Relaxed point defects in Ru4TiScAlSi (P4/mmm)

Each is one defect in a periodic cell, named by the atoms that it adds and removes. Nearby atoms may have rearranged, and its site needn't be the most stable one. Unless it was free, the lattice is the bulk crystal's, which may come from another functional.

One Sc vacancy (Al8Ru32Sc7Si8Ti8, net moment 4.1 μB), relaxed in r2SCAN:
63
Lattice="0 8.5765 -6.068 8.5765 0 -6.068 0 -8.5765 -6.068" pbc="T T T"
Si 8.526 -0.051 -15.17
Sc 6.443 2.144 -15.17
Ru 8.576 -6.432 -13.632
Ru 6.439 -4.29 -13.634
Ru 4.286 -2.138 -13.634
Ru 2.144 -0.001 -13.632
Ru 6.426 0.002 -13.634
Ru 4.289 2.144 -13.632
Ru 6.426 4.286 -13.634
Al 6.432 -2.144 -12.136
Ti 0.01 0.01 -12.12
Ti 4.278 0.01 -12.12
Al 6.432 2.144 -12.136
Ti 4.278 4.278 -12.12
Ru 6.426 -4.29 -10.638
Ru 4.286 -2.151 -10.638
Ru 6.439 0.002 -10.638
Ru 8.576 2.144 -10.64
Ru 6.439 4.286 -10.638
Ru 2.144 0.127 -10.514
Ru 0.127 2.144 -10.514
Ru 4.162 2.144 -10.514
Ru 2.144 4.162 -10.514
Si 4.288 -4.288 -9.102
Si 8.526 -4.238 -9.102
Sc 2.144 -2.133 -9.102
Sc 6.432 -2.144 -9.102
Si 4.339 -0.051 -9.102
Sc 6.421 2.144 -9.102
Si 4.339 4.339 -9.102
Sc 2.144 6.421 -9.102
Sc 6.432 6.432 -9.102
Ru 2.144 0.127 -7.69
Ru 0.127 2.144 -7.69
Ru 4.162 2.144 -7.69
Ru 2.144 4.162 -7.69
Ru 2.144 -4.287 -7.564
Ru 0.002 -2.151 -7.566
Ru 4.286 -2.151 -7.566
Ru 6.439 0.002 -7.566
Ru 0.002 6.439 -7.566
Al 2.144 -6.432 -6.097
Ti 0.01 -4.298 -6.052
Al 2.144 -2.144 -6.068
Al 6.432 -2.144 -6.068
Ti 0.01 0.01 -6.084
Ti 4.278 0.01 -6.084
Al 6.432 2.144 -6.068
Ti 0.01 4.278 -6.084
Ti 4.278 4.278 -6.084
Al 2.144 6.432 -6.068
Al 2.144 2.144 -6.039
Ru 0.002 -2.138 -4.57
Ru 4.286 -2.138 -4.57
Ru 2.144 -0.001 -4.572
Ru 6.426 0.002 -4.57
Ru 4.289 2.144 -4.572
Ru 2.144 4.289 -4.572
Ru 0.002 6.426 -4.57
Si 0 0 -3.034
Si 4.288 0 -3.034
Sc 2.144 2.144 -3.034
Si 0 4.288 -3.034

One Ti vacancy (Al8Ru32Sc8Si8Ti7), relaxed in r2SCAN:
63
Lattice="0 8.5765 -6.068 8.5765 0 -6.068 0 -8.5765 -6.068" pbc="T T T"
Sc 6.67 2.144 -15.312
Si 4.285 0.014 -15.15
Ru 6.444 0.018 -13.673
Ru 6.447 4.283 -13.662
Ru 6.451 -4.31 -13.624
Ru 4.295 -2.146 -13.642
Ru 2.14 0.016 -13.629
Ti 4.305 0.002 -12.159
Al 6.435 -2.134 -12.141
Al 6.412 2.149 -12.143
Ru 0 0.343 -11.856
Ru 2.102 -0.042 -10.686
Ru 4.336 -6.444 -10.623
Ru 6.434 -4.251 -10.614
Ru 4.291 -2.133 -10.629
Ru 6.423 0.008 -10.643
Ru 4.241 2.133 -10.623
Ru 6.427 4.282 -10.631
Sc 1.907 2.144 -9.244
Sc 2.17 -6.431 -9.117
Si 4.295 -4.303 -9.088
Sc 2.155 -2.178 -9.087
Sc 6.436 -2.103 -9.076
Si 4.291 0.014 -9.082
Sc 6.407 2.146 -9.117
Si 4.281 4.274 -9.088
Sc 6.421 6.399 -9.087
Si 0 -0.146 -8.966
Si 0 4.46 -8.979
Ru 4.36 -6.422 -7.634
Ru 2.126 -4.31 -7.556
Ru 4.281 -2.146 -7.574
Ru 2.133 0.018 -7.605
Ru 6.436 0.016 -7.561
Ru 4.216 2.154 -7.634
Ru 2.129 4.283 -7.594
Ru 0 -2.201 -7.532
Ru 0 2.166 -7.503
Al 2.233 -6.419 -6.125
Ti 4.292 -4.288 -6.071
Al 6.404 -2.175 -6.071
Al 2.142 -2.134 -6.073
Ti 0 0 -6.051
Ti 4.272 0.002 -6.091
Al 2.164 2.149 -6.075
Al 6.343 2.158 -6.125
Ti 4.284 4.288 -6.071
Al 2.172 6.401 -6.071
Ti 0 -4.351 -5.999
Ti 0 4.322 -6.045
Ru 0 -2.15 -4.552
Ru 4.286 -2.133 -4.561
Ru 2.154 0.008 -4.575
Ru 6.475 -0.042 -4.618
Ru 2.15 4.282 -4.563
Ru 0 6.442 -4.56
Ru 2.143 -4.251 -4.546
Ru 0 2.157 -4.544
Si 0 0.006 -3.112
Sc 2.141 -2.103 -3.008
Si 0 4.296 -3.039
Ru 0 2.059 -1.462
Ru 0 -1.942 -1.394

One Ru vacancy (Al8Ru31Sc8Si8Ti8), relaxed in r2SCAN:
63
Lattice="0 8.5765 -6.068 8.5765 0 -6.068 0 -8.5765 -6.068" pbc="T T T"
Sc 6.682 2.144 -15.317
Si 4.294 0.015 -15.154
Ru 6.444 0.021 -13.669
Ru 4.355 2.144 -13.699
Ru 6.444 4.267 -13.669
Ru 6.441 -4.305 -13.625
Ru 4.288 -2.144 -13.642
Ru 2.135 0.017 -13.625
Al 6.435 -2.132 -12.144
Ti 4.3 0.004 -12.149
Ti 0 0.073 -12.066
Al 6.411 2.144 -12.139
Al 6.435 6.421 -12.144
Ru 4.335 -6.432 -10.616
Ru 6.423 -4.259 -10.631
Ru 0 -2.127 -10.623
Ru 4.288 -2.144 -10.636
Ru 2.153 -0.029 -10.631
Ru 6.429 0.004 -10.634
Ru 4.242 2.144 -10.616
Ru 6.429 4.284 -10.634
Ru 6.423 8.548 -10.631
Sc 1.895 2.144 -9.249
Sc 2.171 -6.432 -9.114
Si 0 -4.279 -9.101
Si 4.294 -4.303 -9.086
Sc 2.153 -2.174 -9.087
Sc 6.424 -2.115 -9.087
Si 4.282 0.015 -9.086
Sc 6.405 2.144 -9.114
Si 4.282 4.273 -9.086
Sc 6.424 6.403 -9.087
Si 0 -0.132 -9.012
Ru 0 -6.432 -7.568
Ru 2.135 -4.305 -7.557
Ru 4.288 -2.144 -7.574
Ru 2.132 0.021 -7.601
Ru 6.441 0.017 -7.557
Ru 4.222 2.144 -7.631
Ru 2.132 4.267 -7.601
Ru 0 -2.196 -7.544
Ru 0 2.144 -7.5
Ru 0 6.484 -7.544
Al 2.213 -6.432 -6.121
Ti 4.3 -4.293 -6.081
Al 2.142 -2.132 -6.076
Ti 4.276 0.004 -6.081
Al 2.165 2.144 -6.071
Al 6.364 2.144 -6.121
Ti 4.276 4.284 -6.081
Al 2.142 6.421 -6.076
Ti 0 -4.362 -5.997
Ti 0 -0.01 -6.046
Ti 0 4.299 -6.046
Ru 2.153 -4.259 -4.563
Ru 0 -2.161 -4.555
Ru 4.288 -2.144 -4.568
Ru 2.148 0.004 -4.566
Ru 2.148 4.284 -4.566
Ru 0 2.144 -4.539
Sc 2.153 -2.115 -3.019
Si 0 -0.009 -3.033
Si 0 -4.156 -2.944

One Al vacancy (Al7Ru32Sc8Si8Ti8), relaxed in r2SCAN:
63
Lattice="0 8.5765 -6.068 8.5765 0 -6.068 0 -8.5765 -6.068" pbc="T T T"
Sc 6.459 -2.131 -15.156
Ru 6.48 -4.293 -13.624
Ru 6.427 0.012 -13.644
Al 6.447 2.151 -12.151
Ti 4.298 -4.281 -12.121
Al 6.426 -2.152 -12.148
Al 2.144 -2.121 -12.141
Ti 4.329 -0.047 -12.149
Ti 4.251 4.323 -12.074
Ti 8.566 4.296 -12.121
Ru 4.269 2.136 -10.673
Ru 2.144 -4.28 -10.609
Ru 6.459 -4.296 -10.628
Ru 0.011 -2.127 -10.634
Ru 4.278 -2.127 -10.634
Ru 8.552 -2.136 -10.629
Ru 2.144 0.048 -10.634
Ru 6.419 0.012 -10.639
Ru 8.572 2.146 -10.631
Ru 6.405 4.28 -10.628
Ru 4.313 6.44 -10.629
Sc 2.144 6.177 -9.253
Sc 2.144 2.348 -9.19
Sc 6.423 -6.439 -9.105
Si 4.302 -4.29 -9.115
Sc 2.144 -2.132 -9.108
Sc 6.406 -2.131 -9.088
Si 0.023 0.006 -9.083
Si 4.265 0.006 -9.083
Sc 6.442 2.137 -9.105
Si 8.563 4.287 -9.115
Si 8.455 -4.289 -9.018
Si 4.409 4.288 -9.018
Ru 0.022 -6.426 -7.569
Ru 4.267 -6.426 -7.569
Ru 6.385 -4.293 -7.556
Ru 0.025 -2.164 -7.559
Ru 4.263 -2.164 -7.559
Ru 2.144 0.046 -7.626
Ru 6.438 0.012 -7.576
Ru 0.01 2.157 -7.608
Ru 4.279 2.157 -7.608
Ru 4.255 6.446 -7.6
Ru 2.144 -4.325 -7.547
Ru 2.144 4.297 -7.51
Ru 2.144 -6.418 -6.086
Al 6.439 -2.152 -6.08
Al 2.144 -2.08 -6.111
Ti 0.005 0.012 -6.079
Ti 4.283 0.012 -6.079
Ti 8.535 -0.047 -6.081
Al 2.144 2.119 -6.081
Al 6.418 2.151 -6.083
Ti 0.038 -4.254 -6.006
Ru 0.02 -6.441 -4.605
Ru 6.446 0.012 -4.571
Ru 4.293 2.146 -4.563
Ru 2.144 -0.045 -4.527
Sc 2.144 2.133 -3.09
Si 0.018 0.001 -3.033
Si 4.27 0.001 -3.033
Ru 0.034 -2.131 -1.532
Ru 2.144 -0.002 -1.52

One Si vacancy (Al8Ru32Sc8Si7Ti8), relaxed in r2SCAN:
63
Lattice="0 8.5765 -6.068 8.5765 0 -6.068 0 -8.5765 -6.068" pbc="T T T"
Ru 6.454 0.024 -16.674
Si 4.293 -0.017 -15.153
Ru 6.455 -4.273 -13.662
Ru 4.327 -2.141 -13.679
Ru 6.422 -0.009 -13.66
Ru 2.139 -0.015 -13.61
Ru 4.283 2.136 -13.639
Ru 6.462 4.298 -13.621
Al 6.434 -6.416 -12.143
Al 6.408 -2.144 -12.147
Ti 4.293 0 -12.144
Al 6.432 2.138 -12.148
Ru 6.435 -4.279 -10.643
Ru 4.248 -2.13 -10.631
Ru 2.12 0.024 -10.606
Ru 6.423 -0.004 -10.644
Ru 4.279 2.13 -10.635
Ru 6.43 4.253 -10.633
Ru 4.327 6.446 -10.631
Sc 2.005 -2.185 -9.207
Sc 6.57 6.391 -9.207
Sc 6.39 -6.368 -9.092
Si 4.285 -4.259 -9.078
Sc 6.411 -2.144 -9.115
Ru -0.001 0.029 -9.115
Si 4.282 -0.017 -9.085
Sc 6.424 2.114 -9.093
Sc 2.185 2.209 -9.092
Si -0.001 4.283 -9.1
Si 4.29 4.318 -9.078
Ru -0.001 -6.466 -7.551
Ru 2.119 -4.273 -7.594
Ru 4.248 -2.141 -7.611
Ru 2.153 -0.009 -7.592
Ru 4.291 2.136 -7.571
Ru -0.001 2.156 -7.577
Ru 2.112 4.298 -7.553
Ru -0.001 6.426 -7.572
Ru -0.001 -2.108 -7.548
Ru 6.436 -0.015 -7.542
Al 2.141 -6.416 -6.075
Ti -0.001 -4.286 -6.058
Ti 4.281 -4.285 -6.079
Al 2.167 -2.144 -6.079
Al 6.386 -2.148 -6.104
Ti 4.282 0 -6.076
Al 2.143 2.138 -6.08
Ti 4.294 4.292 -6.079
Al 2.189 6.428 -6.104
Ti -0.001 8.522 -6.075
Ti -0.001 0.015 -5.994
Ti -0.001 4.4 -5.963
Ru -0.001 -6.409 -4.558
Ru 2.14 -4.279 -4.575
Ru -0.001 -2.141 -4.571
Ru 2.152 -0.004 -4.576
Ru 4.296 2.13 -4.566
Ru -0.001 2.161 -4.575
Ru 2.144 4.253 -4.565
Sc 2.164 -2.144 -3.047
Si -0.001 0.015 -3.025
Sc 2.151 2.114 -3.025
Si -0.001 4.183 -2.958
